K5Sr2Bi3 (I4/mmm)

This crystal was derived from K5Sr2Sb3 (I4/mmm; itself a randomly generated crystal) by replacing Sb by Bi.

We optimised the atoms and lattice with plane-wave PBE in GPAW, keeping the symmetry. We then ran the hybrid PBE0 (VASP) on the result. For comparison we relaxed it with the machine-learned potential MACE-MPA-0.

Computing times, on virtual CPUs of a shared server
Method | k-points | One run
PBE (GPAW) | 4×4×4 | 8.7 min on 8 CPUs
PBE0 (VASP) | 2×2×2 | not given
MACE-MPA-0 | n/a | under 1 s on 1 CPU
One run is the wall time to compute the 10-atom cell from scratch, at fixed geometry with those k-points, plus any analysis of its bands, orbitals and charges, which differs between methods.

Spin-orbit coupling is left out of the properties listed below, though the crystal holds Bi.

{"space_group": "I4/mmm (No. 139)", "abc_angstrom": [5.844, 5.844, 26.326], "angles": [90, 90, 90], "sites": [["K", "8g", 0, 0.5, 0.0934], ["K", "2b", 0, 0, 0.5], ["Sr", "4d", 0, 0.5, 0.25], ["Bi", "4e", 0, 0, 0.3192], ["Bi", "2a", 0, 0, 0]]}

Method | Band gap (eV) | Formation energy (eV/atom) | Volume per atom (Å³) | Bulk modulus (GPa)
PBE | 0.03 | −0.555 | 44.95 | n/a
PBE0 | 1.02 | n/a | n/a | n/a
MACE-MPA-0 | n/a | −0.527 | 44.77 | 14

The PBE gap is so narrow that the bands may be crossed or inverted. Local-orbital LDA in the program SIESTA disagrees on the volume per atom, giving 40.19 Å³. mBJ in the program VASP has no result, as it failed a test of convergence.

At 0 K, MACE-MPA-0 finds no imaginary vibration in a supercell of 40 atoms.